Relaxed structures: amorphous SiO2/HfO2 with an oxide layer of 75% Ga and 25% B

Each slab has the added oxide between SiO2 below and HfO2 above. Learned potentials melted, quenched and relaxed it. DFT then relaxed only its middle, for up to 12 steps.

A slab (B2Ga6Hf24O108Si24), relaxed in r2SCAN:
164
Lattice="10.5 0 0 0 10.5 0 0 0 29" pbc="T T F"
O 7.549 8.555 5.416
O 9.002 6.321 5.597
O 10.416 8.448 5.553
O 5.518 10.246 5.76
O 6.22 2.295 5.947
Si 8.935 7.883 5.957
O 3.552 1.296 6.057
O 8.865 1.651 6.141
O 2.024 6.709 6.21
O 2.268 9.375 6.169
O 0.997 1.225 6.286
Si 5.123 1.172 6.438
O 8.237 4.099 6.407
O 0.493 4.634 6.356
Si 1.264 8.144 6.456
Si 6.49 9.203 6.495
Si 9.44 5.14 6.625
Si 2.34 0.419 6.691
Si 7.66 2.62 6.659
Si 10.136 1.412 7.111
Si 1.809 5.321 7.076
O 3.163 4.462 7.378
O 5.609 8.139 7.35
O 7.305 10.165 7.543
O 8.773 8.165 7.565
O 9.89 0.076 7.989
O 0.75 8.021 8.005
O 5.156 1.197 8.075
O 10.246 2.674 8.139
O 9.471 5.821 8.103
O 2.434 0.303 8.301
O 7.465 2.416 8.264
Si 8.641 9.618 8.267
O 1.423 5.681 8.629
O 5.323 3.706 8.776
Si 4.047 4.688 8.77
O 4.529 6.225 8.782
Si 0.167 6.698 8.802
Si 5.025 7.752 8.826
Si 6.013 2.256 8.972
O 3.753 8.69 9.243
Si 2.855 9.937 9.599
Si 10.217 3.036 9.787
O 8.442 9.216 9.817
O 6.135 8.021 9.926
O 3.255 4.453 10.146
O 1.257 2.776 10.269
O 9.671 4.504 10.266
O 10.454 6.98 10.353
O 3.733 0.479 10.465
O 6.182 1.799 10.485
O 1.701 9.372 10.612
Si 7.511 8.212 10.727
O 9.277 2.125 10.751
O 8.047 6.677 10.962
Si 2.356 3.598 11.144
Si 9.461 5.907 11.09
O 10.138 10.447 11.6
Si 3.585 1.036 11.949
O 3.402 2.625 11.94
Si 1.095 9.912 12.012
Si 9.287 1.218 12.098
Si 6.331 1.772 12.079
O 7.332 8.996 12.112
O 1.577 4.411 12.26
O 7.718 1.108 12.507
O 2.276 0.394 12.627
O 5.103 0.719 12.615
O 9.864 5.72 12.631
O 6.161 3.23 12.68
O 4.973 7.734 12.718
O 5.234 5.371 12.86
Ga 5.912 9.23 13.153
B 5.511 4.165 13.448
Si 0.727 5.206 13.388
B 4.965 6.601 13.447
O 0.727 9.102 13.385
O 10.061 1.552 13.504
O 1.701 6.386 13.829
Ga 1.801 7.996 14.506
O 0.289 4.3 14.631
O 5.215 3.86 14.749
O 4.735 6.632 14.815
O 3.287 8.914 14.773
Ga 9.922 2.78 14.94
O 5.922 9.718 14.899
O 8.643 9.845 14.99
Hf 10.45 10.243 15.098
O 8.201 2.87 15.436
O 0.467 1.53 15.953
O 0.861 8.685 15.958
Hf 4.294 5.139 16.136
Hf 4.674 8.564 16.053
Ga 7.35 9.642 16.2
O 2.376 5.182 16.377
Hf 6.691 3.246 16.57
O 6.683 7.975 16.641
O 6.509 5.195 16.726
O 4.66 3.429 17.278
O 4.428 10.032 17.32
O 4.531 6.83 17.433
O 9.988 10.163 17.53
O 10.121 6.876 17.641
O 7.383 0.123 17.725
O 0.035 3.511 17.794
Hf 1.026 5.388 17.828
Ga 0.7 8.605 17.89
Hf 0.748 1.398 17.991
Hf 6.585 6.634 18.158
O 7.485 2.912 18.288
O 1.973 7.313 18.34
O 1.828 10.135 18.472
O 2.525 2.021 18.68
O 8.006 5.466 18.973
Hf 3.932 3.36 19.14
O 2.576 4.923 19.122
O 7.766 8.167 19.064
Hf 8.649 10.038 19.086
Hf 3.736 10.491 19.059
Hf 9.043 3.645 19.183
Hf 3.578 6.785 19.282
Ga 9.247 6.907 19.34
O 9.916 1.581 19.535
O 5.12 5.333 19.57
O 4.561 8.609 19.648
O 4.9 1.618 19.682
O 10.378 5.243 19.722
O 10.227 8.629 19.656
O 3.743 3.406 21.308
O 8.995 3.409 21.298
O 3.745 6.903 21.307
O 8.996 6.902 21.298
O 3.748 10.403 21.306
O 8.999 10.401 21.298
O 1.023 3.398 21.5
O 6.27 3.402 21.503
O 1.023 6.897 21.502
O 6.272 6.901 21.503
O 1.026 10.398 21.497
O 6.273 10.4 21.499
Hf 10.413 1.647 21.782
Hf 5.16 1.65 21.791
Hf 10.41 5.148 21.785
Hf 5.158 5.152 21.793
Hf 10.413 8.647 21.782
Hf 5.161 8.651 21.791
Hf 2.494 3.397 22.892
Hf 7.748 3.401 22.885
Hf 2.495 6.897 22.892
Hf 7.749 6.899 22.887
Hf 2.495 10.397 22.889
Hf 7.749 10.399 22.883
O 1.349 1.646 23.313
O 6.604 1.65 23.313
O 3.791 1.651 23.263
O 9.043 1.653 23.252
O 1.348 5.145 23.315
O 3.789 5.152 23.266
O 6.601 5.151 23.316
O 9.042 5.153 23.259
O 1.349 8.649 23.313
O 3.791 8.65 23.263
O 9.043 8.649 23.254
O 6.603 8.652 23.314

A slab (B2Ga6Hf24O108Si24), relaxed in r2SCAN:
164
Lattice="10.5 0 0 0 10.5 0 0 0 29" pbc="T T F"
O 5.884 4.93 5.49
O 6.747 2.186 5.576
O 7.482 9.965 5.642
O 4.007 6.961 5.774
O 6.456 7.503 5.788
O 4.28 2.982 5.939
O 2.08 8.963 5.982
O 2.395 1.121 6.058
Si 5.82 3.424 6.146
O 1.711 3.65 6.142
O 1.597 6.34 6.112
Si 5.43 6.338 6.218
Si 7.099 0.85 6.443
Si 2.645 7.499 6.464
O 8.898 7.745 6.501
Si 7.484 8.54 6.454
Si 2.865 2.581 6.579
O 9.919 5.189 6.561
Si 1.023 4.974 6.753
Si 1.762 10.338 6.813
O 0.201 0.15 7.142
O 5.765 0.5 7.342
Si 9.241 6.435 7.391
O 8.332 1.097 7.462
O 6.34 3.605 7.687
O 5.428 6.012 7.833
O 7.07 8.876 8.002
O 7.943 5.783 8.082
O 2.886 7.628 8.069
O 3.097 2.569 8.178
Si 9.657 0.679 8.273
O 2.472 10.2 8.257
O 1.308 4.886 8.355
Si 6.574 5.019 8.469
O 10.321 6.966 8.512
Si 6.027 9.979 8.593
Si 3.154 8.936 8.99
O 10.076 2.051 9.067
O 4.735 9.194 9.121
Si 0.422 5.736 9.432
O 9.295 10.114 9.449
Si 3.217 2.747 9.779
O 6.431 0.352 9.918
O 10.051 4.455 9.921
O 6.64 4.795 10.034
Si 0.173 2.979 10.23
O 4.119 1.522 10.318
O 1.726 2.661 10.326
O 3.77 4.142 10.467
O 2.638 8.556 10.478
O 1.18 6.36 10.671
Si 5.39 0.853 11.08
Si 9.178 10.232 11.077
O 8.856 6.202 11.229
Si 7.582 5.207 11.272
O 8.389 1.094 11.528
Si 2.139 7.366 11.463
O 0.238 10.277 11.56
O 10.231 2.752 11.764
O 8.384 9.054 11.82
O 4.909 10.041 11.92
O 7.843 3.804 12.038
Si 3.601 4.752 11.981
O 3.318 6.358 11.975
O 6.617 6.292 12.131
O 5.867 1.899 12.226
Si 8.744 2.476 12.288
Ga 8.223 7.424 12.455
O 1.311 8.115 12.66
O 2.41 3.938 12.755
O 4.918 4.464 12.901
Si 1.05 9.734 12.854
O 2.524 10.408 12.948
Si 4.048 10.02 13.286
Ga 6.177 5.672 13.794
O 8.814 2.244 13.894
B 2.318 3.201 13.908
O 4.13 8.498 13.901
Hf 5.374 2.631 13.994
O 7.883 6.92 14.216
O 0.202 10.169 14.162
O 1.244 2.558 14.319
O 4.643 0.59 14.36
Ga 10.398 1.403 14.581
O 3.5 3.135 14.737
O 6.697 4.172 14.696
B 5.021 8.009 14.809
O 5.069 6.597 15.013
O 5.886 8.768 15.482
O 6.425 1.883 15.575
Hf 8.092 3.143 15.866
Ga 8.533 6.647 15.886
O 9.213 4.905 15.977
O 9.69 1.84 16.233
Hf 5.649 0.07 16.264
O 1.807 4.786 16.466
Ga 3.066 3.52 16.568
Ga 5.335 6.074 16.847
O 10.039 7.325 16.778
O 4.73 4.3 17.172
O 7.133 6.634 17.192
O 2.336 2.013 17.283
Hf 0.234 5.357 17.407
O 4.157 10.343 17.439
O 7.218 10.498 17.433
O 7.519 3.482 17.711
O 0.994 10.244 17.652
Hf 0.399 1.708 17.946
O 4.412 7.218 17.872
O 10.377 3.631 18.339
Hf 0.433 8.489 18.282
O 1.419 6.635 18.571
Hf 2.952 0.495 18.878
O 9.222 1.496 19.111
O 9.172 5.643 19.054
Hf 7.726 7.005 19.149
O 9.151 8.742 19.052
Hf 7.78 0.07 19.248
O 4.168 2.004 19.221
Hf 5.074 3.681 19.208
Hf 8.543 3.523 19.365
Hf 3.265 6.958 19.378
O 3.661 5.063 19.603
O 2.147 8.871 19.578
O 1.428 1.581 19.694
O 6.675 5.19 19.698
O 6.743 8.761 19.725
O 6.838 1.978 19.753
O 5.159 0.057 21.323
O 10.407 0.06 21.321
O 5.154 3.546 21.325
O 10.403 3.547 21.331
O 5.157 7.047 21.318
O 10.406 7.046 21.32
O 2.432 0.05 21.511
O 7.682 0.053 21.519
O 2.428 3.546 21.525
O 7.679 3.55 21.528
O 2.428 7.044 21.509
O 7.679 7.051 21.516
Hf 1.312 1.797 21.811
Hf 6.564 1.801 21.813
Hf 1.311 5.294 21.81
Hf 6.564 5.299 21.807
Hf 1.316 8.797 21.798
Hf 6.566 8.802 21.806
Hf 3.898 0.047 22.902
Hf 9.151 0.051 22.905
Hf 3.899 3.545 22.907
Hf 9.147 3.549 22.914
Hf 3.897 7.044 22.897
Hf 9.148 7.05 22.903
O 2.748 1.793 23.337
O 5.188 1.799 23.282
O 8 1.8 23.341
O 10.44 1.797 23.284
O 2.749 5.3 23.333
O 5.187 5.298 23.274
O 7.998 5.305 23.335
O 10.438 5.302 23.282
O 2.749 8.795 23.323
O 5.187 8.798 23.27
O 8.001 8.8 23.334
O 10.439 8.802 23.265

A slab (B2Ga6Hf24O108Si24), relaxed in r2SCAN:
164
Lattice="10.5 0 0 0 10.5 0 0 0 29" pbc="T T F"
O 0.84 8.941 5.377
O 9.098 7.178 5.62
O 3.725 9.862 5.64
O 5.346 7.885 5.696
O 6.382 10.398 5.831
O 1.665 0.791 5.944
O 8.989 4.465 5.882
O 8.192 1.866 6.037
O 2.261 3.598 6.108
O 4.191 5.452 6.073
O 6.791 5.821 6.097
Si 2.143 9.735 6.081
Si 9.937 8.491 6.156
O 8.937 9.77 6.246
Si 5.168 9.394 6.264
Si 8.383 5.905 6.366
Si 7.77 0.373 6.545
Si 5.375 6.476 6.495
Si 1.586 2.216 6.706
Si 9.028 3.075 6.734
O 0.037 2.566 6.912
Si 2.922 4.879 6.9
O 1.899 6.135 7.139
O 2.336 8.826 7.442
O 10.449 7.977 7.611
Si 1.474 7.513 7.919
O 5.347 9.317 7.893
O 8.534 5.994 7.991
O 7.542 0.557 8.14
O 2.355 1.893 8.093
O 5.153 6.781 8.092
O 8.458 3.424 8.232
O 3.437 4.273 8.331
Si 5.214 8.133 9.007
Si 2.932 2.97 9.146
Si 8.52 4.809 9.102
O 1.673 7.226 9.477
Si 7.929 0.534 9.726
O 7.121 4.991 9.885
O 3.984 8.524 9.938
O 9.032 9.831 9.934
O 6.478 7.924 9.98
O 4.048 2.292 10.065
O 1.672 3.514 10.053
O 9.772 4.698 10.148
O 8.378 1.941 10.484
O 6.744 0.375 10.855
Si 0.617 4.309 10.986
Si 1.409 7.235 11.063
O 0.135 8.187 11.326
Si 9.32 9.087 11.342
O 4.91 4.345 11.357
Si 6.488 4.778 11.357
O 1.175 5.724 11.533
Si 3.82 8.804 11.516
Si 4.388 2.82 11.559
Si 6.585 7.737 11.584
Si 7.146 1.902 11.672
O 3.265 10.286 11.764
O 8.089 8.201 11.895
O 7.304 3.574 12.037
O 2.661 7.75 11.954
O 6.528 6.207 12.107
O 5.524 1.927 12.257
O 5.27 8.489 12.255
O 0.531 3.468 12.404
O 3.084 2.663 12.483
O 9.496 10.226 12.496
O 7.713 1.505 13.262
Ga 2.786 0.359 13.37
Si 1.719 2.899 13.366
Si 8.493 0.131 13.666
O 1.402 1.377 13.855
O 7.244 9.587 14.019
O 2.2 3.78 14.641
O 3.739 10.019 14.598
Ga 6.572 2.35 14.691
O 5.18 3.487 14.833
Ga 5.462 9.722 14.762
O 9.175 0.127 15.116
O 8.017 3.225 15.331
O 1.034 6.456 15.425
O 6.033 0.851 15.732
O 8.867 7.429 15.652
Hf 3.703 3.969 15.927
Ga 9.829 5.969 15.864
O 6.039 8.325 15.854
Hf 8.056 9.138 15.935
B 8.943 3.144 16.259
O 9.884 4.186 16.327
B 1.786 6.252 16.509
O 2.041 5.005 17.109
O 4.522 5.589 17.167
O 9.075 2.198 17.286
O 3.894 2.484 17.264
O 2.204 7.249 17.349
O 9.546 9.638 17.557
O 4.48 9.704 17.721
O 7.009 9.669 17.665
Hf 5.468 1.03 17.79
O 6.468 2.916 17.844
O 6.997 6.22 17.832
O 10.127 6.236 17.826
O 1.572 9.865 17.769
O 1.229 2.65 17.86
Hf 5.679 7.94 17.851
Hf 0.238 0.928 18.055
Ga 0.391 4.334 18.062
Hf 0.406 8.147 18.103
Ga 5.761 4.635 18.24
Hf 3.018 6.036 19.018
O 9.339 4.258 19.137
Hf 2.878 2.67 19.16
Hf 8.044 2.666 19.161
Hf 8.4 6.144 19.242
O 4.142 7.706 19.188
Hf 3.05 9.688 19.165
O 4.143 4.351 19.335
Hf 8.216 9.698 19.273
O 4.079 1.039 19.355
O 6.794 0.924 19.535
O 9.359 0.97 19.483
O 9.386 7.983 19.482
O 1.57 4.571 19.623
O 6.827 8.067 19.634
O 1.577 0.944 19.682
O 6.936 4.51 19.73
O 1.611 8.003 19.677
O 2.751 2.715 21.315
O 8 2.726 21.307
O 2.753 6.221 21.314
O 8.003 6.212 21.307
O 2.749 9.717 21.315
O 7.997 9.714 21.306
O 0.225 2.72 21.501
O 5.473 2.72 21.502
O 0.228 6.22 21.506
O 5.476 6.218 21.499
O 0.223 9.72 21.501
O 5.472 9.72 21.502
Hf 1.343 0.969 21.797
Hf 6.589 0.969 21.79
Hf 1.345 4.469 21.797
Hf 6.596 4.469 21.792
Hf 1.345 7.97 21.799
Hf 6.592 7.969 21.789
Hf 4.011 2.717 22.897
Hf 9.258 2.719 22.891
Hf 4.013 6.217 22.895
Hf 9.257 6.216 22.893
Hf 4.008 9.717 22.898
Hf 9.256 9.717 22.89
O 2.716 0.967 23.269
O 5.159 0.969 23.322
O 7.966 0.97 23.255
O 10.406 0.968 23.319
O 2.722 4.47 23.267
O 5.163 4.468 23.32
O 7.969 4.471 23.268
O 10.41 4.467 23.321
O 2.719 7.97 23.27
O 5.162 7.967 23.318
O 7.967 7.966 23.259
O 10.408 7.97 23.322

A slab (B2Ga6Hf24O108Si24), relaxed in r2SCAN:
164
Lattice="10.5 0 0 0 10.5 0 0 0 29" pbc="T T F"
O 9.739 0.756 5.463
O 1.187 9.284 5.593
O 9.006 8.667 5.791
O 8.738 3.546 5.89
O 8.251 6.157 5.874
Si 10.173 9.781 6.049
O 2.245 6.961 6.25
O 3.973 8.956 6.192
O 6.047 0.08 6.308
Si 9.345 2.083 6.374
O 5.645 2.652 6.399
O 3.972 4.904 6.399
O 6.487 8.022 6.461
Si 2.411 8.58 6.464
Si 8.047 7.609 6.588
Si 8.325 4.835 6.811
O 3.032 2.526 6.917
Si 5.438 9.182 6.867
O 0.265 2.458 7.04
Si 4.377 3.445 7.031
Si 6.451 1.424 7.111
O 8.058 1.578 7.234
Si 2.793 5.747 7.178
O 1.712 4.614 7.65
Si 1.647 2.975 7.672
O 6.914 4.845 7.658
O 10.213 9.863 7.67
O 9.506 5.06 7.924
O 2.159 9.079 8
O 8.411 7.379 8.197
O 3.34 6.514 8.49
O 5.422 9.258 8.51
O 5.941 1.275 8.644
O 4.755 3.789 8.591
O 0.404 7.352 8.593
Si 0.667 8.96 8.614
Si 9.608 6.411 8.822
Si 6.05 4.673 9.039
O 1.731 2.239 9.101
Si 5.846 10.442 9.533
O 5.637 6.103 9.61
Si 4.116 6.543 9.901
O 7.115 3.997 9.986
O 7.323 10.106 10.116
O 0.592 9.431 10.155
O 9.529 5.856 10.364
Si 1.471 2.489 10.683
O 4.876 0.176 10.821
O 4.304 7.89 10.796
O 3.465 5.476 10.95
O 0.69 3.875 10.99
O 0.571 1.271 11.283
O 2.963 2.552 11.31
Si 9.856 4.677 11.488
Si 0.193 10.217 11.504
Si 7.113 3.829 11.585
O 5.748 2.906 11.685
Si 7.572 9.694 11.66
O 8.713 3.509 11.757
O 6.789 8.253 11.881
O 9.152 9.836 11.907
Si 5.199 7.973 12.172
Si 4.237 2.783 12.259
Si 5.138 0.19 12.45
O 6.89 5.157 12.448
O 6.764 0.231 12.64
Si 3.564 5.607 12.571
O 0.99 9.693 12.821
O 10.031 5.404 12.922
O 4.854 6.583 12.985
O 4.636 9.249 13.017
O 4.353 1.416 13.147
O 3.93 4.121 13.142
O 2.309 6.318 13.177
Ga 0.721 6.238 13.938
B 0.573 9.461 14.092
O 6.943 3.133 14.245
Hf 6.596 5.422 14.373
O 0.324 8.129 14.477
O 6.835 7.357 14.703
O 9.99 2.083 14.757
O 0.43 10.402 15.072
Ga 8.568 3.028 15.271
B 0.024 1.146 15.584
O 8.2 4.869 15.623
O 5.163 4.701 15.655
O 0.976 5.895 15.744
O 4.971 0.976 15.847
Hf 5.888 2.679 15.837
Ga 6.06 7.993 16.135
Ga 0.513 7.681 16.278
O 7.617 1.922 16.539
O 4.431 8.464 16.759
O 0.182 1.336 16.943
O 9.57 6.923 17.221
O 1.768 8.657 17.164
O 6.452 6.538 17.362
O 6.738 9.388 17.383
Hf 4.619 10.36 17.407
O 3.024 3.67 17.486
O 10.007 4.091 17.526
O 3.049 6.233 17.46
O 6.472 3.927 17.605
Hf 1.409 5.03 17.623
Hf 8.285 5.303 17.699
O 9.841 9.501 17.698
O 2.838 0.607 17.812
Hf 4.716 5.152 17.802
Ga 8.239 10.329 17.998
Ga 1.084 10.371 17.963
O 5.091 1.446 18.666
Hf 2.903 7.78 18.811
Hf 10.064 2.584 18.944
O 8.326 1.364 19.003
Hf 2.963 2.34 19.009
O 1.09 6.568 18.96
Hf 9.9 7.877 19.037
Hf 6.649 2.594 19.09
Hf 6.399 7.84 19.058
O 4.734 6.633 19.238
O 1.088 1.357 19.314
O 8.168 6.646 19.261
O 1.296 3.839 19.404
O 8.286 3.935 19.435
O 4.67 9.191 19.358
O 4.716 3.862 19.474
O 1.239 9.105 19.514
O 8.118 9.153 19.525
O 2.972 2.74 21.116
O 6.46 2.738 21.12
O 9.947 2.74 21.114
O 2.982 7.992 21.11
O 6.472 7.989 21.115
O 9.962 7.99 21.112
O 2.967 0.019 21.303
O 6.466 0.019 21.312
O 9.963 0.018 21.305
O 2.97 5.267 21.313
O 6.466 5.268 21.318
O 9.964 5.266 21.312
Hf 1.215 4.16 21.597
Hf 4.718 4.154 21.606
Hf 8.212 4.153 21.603
Hf 1.216 9.409 21.59
Hf 4.718 9.405 21.593
Hf 8.214 9.404 21.596
Hf 2.964 1.49 22.698
Hf 6.462 1.491 22.705
Hf 9.959 1.491 22.697
Hf 2.973 6.745 22.697
Hf 6.47 6.745 22.704
Hf 9.968 6.743 22.698
O 1.213 0.35 23.115
O 4.709 0.345 23.121
O 8.214 0.345 23.123
O 1.206 2.79 23.064
O 4.712 2.788 23.082
O 8.205 2.788 23.081
O 1.219 5.603 23.121
O 4.717 5.599 23.129
O 8.221 5.598 23.127
O 1.223 8.043 23.061
O 4.723 8.041 23.073
O 8.219 8.04 23.075

A slab (B2Ga6Hf24O108Si24), relaxed in r2SCAN:
164
Lattice="10.5 0 0 0 10.5 0 0 0 28" pbc="T T F"
O 8.508 2.124 5.087
O 2.84 7.321 5.137
O 8 7.351 5.098
O 0.157 7.94 5.055
O 0.565 1.267 5.242
O 5.884 2.443 5.327
O 5.411 6.386 5.302
O 2.162 9.77 5.252
O 3.276 1.653 5.458
O 7.429 4.682 5.455
O 9.048 9.944 5.453
Si 1.643 8.293 5.635
Si 9.534 1 5.72
Si 9.2 8.319 5.704
Si 7.337 3.072 5.761
Si 6.974 6.236 5.774
Si 1.981 0.748 5.867
Si 3.934 6.487 5.997
O 3.195 5.057 6.222
Si 4.66 1.943 6.277
O 4.979 0.571 7.092
O 1.437 8.235 7.231
O 9.583 1.3 7.324
O 9.196 7.953 7.307
O 7.467 2.858 7.369
O 4.41 3.12 7.366
O 7.012 6.582 7.375
O 4.149 7.168 7.438
O 1.915 0.639 7.512
Si 3.121 4.091 7.51
O 1.792 3.168 7.642
O 7.395 0.229 7.939
Si 8.22 1.629 8.127
Si 5.835 0.018 8.345
Si 8.152 7.243 8.335
Si 1.863 1.843 8.604
O 5.434 9.023 8.68
Si 4.196 8.043 8.795
Si 1.477 8.259 8.811
O 3.289 4.767 8.954
O 2.905 8.977 9.127
O 8.944 6.172 9.284
O 1.628 6.71 9.26
O 7.623 8.282 9.465
O 5.669 1.006 9.623
O 3.175 1.944 9.584
O 0.259 8.896 9.64
O 8.515 1.534 9.682
O 0.681 1.65 9.694
Si 2.905 5.963 9.932
O 4.205 6.946 9.988
O 8.692 3.89 10.313
Si 8.916 5.412 10.718
Si 8.496 2.462 10.981
Si 7.463 8.652 11.044
Si 6.041 0.968 11.204
Si 3.467 2.236 11.152
Si 0.65 1.435 11.317
Si 0.045 8.936 11.265
O 4.225 3.666 11.376
O 2.386 5.587 11.403
O 6.819 10.081 11.41
O 7.037 2.198 11.646
O 10.264 5.51 11.607
O 8.991 8.623 11.618
O 7.681 5.718 11.694
O 6.383 7.643 11.718
O 0.578 10.38 11.73
O 4.541 1.199 11.857
O 2.019 2.115 11.901
O 9.791 2.12 11.895
B 6.465 6.299 11.901
O 0.96 7.799 11.971
Si 1.094 6.195 12.191
O 5.381 5.553 12.258
B 4.742 4.371 12.436
O 4.555 3.888 13.727
O 1.562 5.919 13.736
O 2.941 8.972 13.863
O 6.133 1.061 14.071
Ga 4.717 2.072 14.367
Ga 2.702 7.29 14.384
O 8.95 10.076 14.36
O 9.749 6.709 14.65
O 6.947 7.712 14.579
O 2.941 1.462 14.747
O 4.321 6.556 14.953
Hf 8.665 8.302 15.187
Ga 3.123 10.122 15.22
Hf 7.65 0.803 15.292
Ga 5.455 7.941 15.504
Ga 4.488 4.775 15.563
O 8.3 2.59 15.717
Hf 0.418 5.671 15.746
Ga 2.034 2.737 15.808
O 0.38 3.544 15.774
O 4.817 9.671 15.912
O 4.787 2.903 16.013
O 1.768 7.323 15.978
O 2.666 4.564 16.16
O 7.747 9.633 16.539
O 2.174 9.92 16.815
O 9.225 5.102 16.917
O 5.743 4.925 16.974
O 6.535 1.105 17.145
O 9.392 7.863 17.205
Hf 9.287 3.005 17.34
O 5.669 7.805 17.356
O 9.732 1.043 17.62
O 2.13 2.293 17.585
Hf 5.675 2.779 17.819
Hf 2.144 7.885 17.858
Hf 5.699 9.88 17.891
O 0.9 6.17 17.976
Hf 9.172 9.744 18.135
Hf 2.227 4.509 18.266
O 3.436 6.365 18.318
Hf 2.553 0.536 18.423
O 4.419 1.074 18.357
Hf 5.529 6.157 18.461
Hf 9.249 6.236 18.482
O 7.538 3.329 18.591
O 3.735 9.103 18.73
O 0.37 3.75 18.779
O 4.072 3.779 18.801
O 0.605 9.009 18.782
O 7.419 6.465 18.938
O 7.389 9.284 18.897
O 2.208 5.035 20.387
O 5.705 5.042 20.384
O 9.207 5.036 20.382
O 2.209 10.283 20.386
O 5.707 10.291 20.382
O 9.204 10.287 20.383
O 2.206 2.506 20.578
O 5.706 2.514 20.576
O 9.207 2.509 20.578
O 2.206 7.756 20.58
O 5.706 7.764 20.583
O 9.207 7.759 20.573
Hf 0.457 3.623 20.868
Hf 3.955 3.626 20.867
Hf 7.457 3.627 20.865
Hf 0.457 8.872 20.865
Hf 3.955 8.875 20.87
Hf 7.457 8.877 20.866
Hf 2.206 1.037 21.97
Hf 5.706 1.04 21.966
Hf 9.205 1.038 21.968
Hf 2.205 6.286 21.971
Hf 5.705 6.29 21.971
Hf 9.206 6.289 21.965
O 0.456 4.993 22.339
O 3.957 4.994 22.342
O 7.456 4.995 22.339
O 0.454 10.242 22.336
O 3.957 10.244 22.343
O 7.456 10.245 22.341
O 0.456 2.184 22.397
O 3.955 2.186 22.394
O 7.455 2.188 22.391
O 0.453 7.435 22.394
O 3.954 7.436 22.398
O 7.459 7.437 22.393

A slab (B2Ga6Hf24O108Si24), relaxed in r2SCAN:
164
Lattice="10.5 0 0 0 10.5 0 0 0 29" pbc="T T F"
O 2.934 7.616 5.297
O 2.021 5.082 5.45
O 2.283 10.496 5.665
O 10.009 3.853 5.816
O 4.697 5.555 5.855
Si 3.159 6.142 5.981
O 1.854 2.555 6.07
O 7.084 4.106 6.071
Si 1.091 3.98 6.249
Si 2.674 8.983 6.179
O 6.705 0.15 6.429
Si 2.622 1.268 6.649
O 4.266 1.364 6.636
O 9.384 10.019 6.625
Si 8.585 3.684 6.662
Si 6.032 5.204 6.745
O 4.204 9.258 6.756
Si 5.177 0.056 7.035
O 8.49 2.088 7.006
O 6.965 6.523 6.998
O 1.292 8.655 7.01
Si 8.154 0.487 7.156
O 9.471 7.399 7.229
Si 10.236 8.835 7.421
O 2.877 6.383 7.568
O 1.141 4.42 7.815
O 8.774 4.814 7.842
Si 8.352 6.4 7.861
O 2.164 1.002 8.208
O 5.543 4.683 8.219
Si 2.068 5.465 8.631
O 5.476 10.496 8.598
O 8.065 0.122 8.735
O 10.206 9.215 9.002
O 3.177 4.447 9.32
O 7.882 6.776 9.367
Si 4.697 4.957 9.584
O 1.51 6.541 9.687
Si 2.48 1.21 9.797
Si 9.015 9.913 9.832
O 4.034 1.753 9.922
Si 5.359 0.792 10
O 4.385 6.493 10.096
O 6.693 1.572 10.427
O 1.386 2.163 10.47
O 10.475 4.813 10.592
O 2.521 10.271 10.612
O 9.329 0.646 10.821
Ga 10.414 3.071 10.799
O 5.595 4.347 10.813
Si 7.636 7.39 10.84
O 8.257 8.872 10.786
Si 0.983 5.934 11.101
O 8.687 3.027 11.186
O 5.107 10.2 11.165
Si 8.033 1.577 11.341
O 6.157 7.589 11.454
Si 4.649 7.082 11.582
Si 3.632 9.929 11.758
O 8.285 6.419 11.934
O 2.089 5.261 12.049
O 0.253 7.097 11.964
O 3.67 8.301 12.086
Si 5.499 4.344 12.433
O 4.559 5.779 12.701
O 7.716 1.132 12.846
O 4.826 2.899 12.775
Si 9.521 6.658 12.918
O 3.402 0.551 12.952
O 6.749 4.513 13.41
Si 3.971 1.893 13.722
O 9.749 5.261 13.698
O 10.078 2.883 13.805
O 9.151 7.899 13.889
Hf 2.626 5.262 13.963
Ga 8.843 1.576 14.164
O 2.86 3.016 14.239
B 10.362 4.145 14.196
O 1.587 6.791 14.507
O 9.721 10.496 14.761
O 4.837 1.266 14.99
O 0.93 4.358 15.086
Si 9.294 8.931 15.086
Ga 7.124 4.295 15.151
O 7.731 2.393 15.417
O 3.674 5.473 15.625
O 2.578 1.024 15.771
Ga 1.798 2.837 15.835
O 0.209 8.587 15.924
B 3.962 0.572 16.006
O 3.963 9.654 16.142
O 8.223 5.259 16.171
Ga 1.013 6.867 16.196
O 8.118 8.861 16.156
O 5.65 3.96 16.305
Hf 0.974 10.459 16.325
O 0.273 1.851 16.384
Hf 6.33 2.081 16.877
O 4.495 1.192 17.264
Hf 4.188 5.035 17.4
O 2.565 3.457 17.495
O 2.299 7.207 17.523
O 10.497 6.294 17.627
O 7.536 0.613 17.745
Hf 9.219 1.937 17.825
O 10.024 10.489 17.808
O 7.66 3.188 17.94
Hf 3.709 8.681 17.856
O 10.186 3.699 18.018
Hf 8.721 5.205 18.049
O 4.911 6.816 18.006
O 2.026 10.075 18.036
Hf 8.507 9.09 18.113
O 7.839 7.136 18.37
Ga 3.654 2.155 18.563
O 4.962 3.594 18.784
O 5.351 9.245 18.903
Hf 1.163 6.963 19.338
O 10.415 8.583 19.301
Hf 1.139 3.796 19.374
O 2.548 5.228 19.5
Hf 6.177 7.422 19.533
O 2.067 1.87 19.635
Hf 0.695 10.448 19.624
O 9.845 1.619 19.782
O 2.897 8.304 19.804
O 4.559 1.324 19.949
O 7.7 4.759 19.894
O 7.625 9.265 19.901
O 10.381 5.32 20.004
Hf 6.018 3.835 20.563
Hf 5.977 10.494 20.611
O 5.128 5.815 20.663
O 6.965 2.042 20.876
O 7.504 6.989 21.117
O 5.476 8.459 21.297
O 1.949 10.267 21.295
O 1.584 3.623 21.421
O 1.803 6.883 21.435
O 9.96 10.242 21.419
Hf 3.16 1.631 21.557
Hf 8.766 1.488 21.709
O 4.208 3.449 21.71
Hf 3.103 5.244 21.735
Hf 8.799 5.311 21.675
O 9.845 7.101 21.673
Hf 3.391 8.668 21.744
O 9.455 3.407 21.914
O 4.387 0.091 21.982
Hf 8.462 8.61 22.08
O 7.459 10.404 22.078
O 6.89 4.823 22.454
Hf 6.017 6.687 22.534
O 4.021 6.834 22.795
Hf 0.767 10.341 23.008
Hf 0.591 3.456 23.114
Hf 0.706 6.994 23.134
O 1.979 1.672 23.22
O 9.975 1.49 23.402
O 1.972 5.098 23.443
O 2.06 8.719 23.374
O 9.996 5.281 23.455
O 7.292 7.814 23.485
O 10.033 8.751 23.559
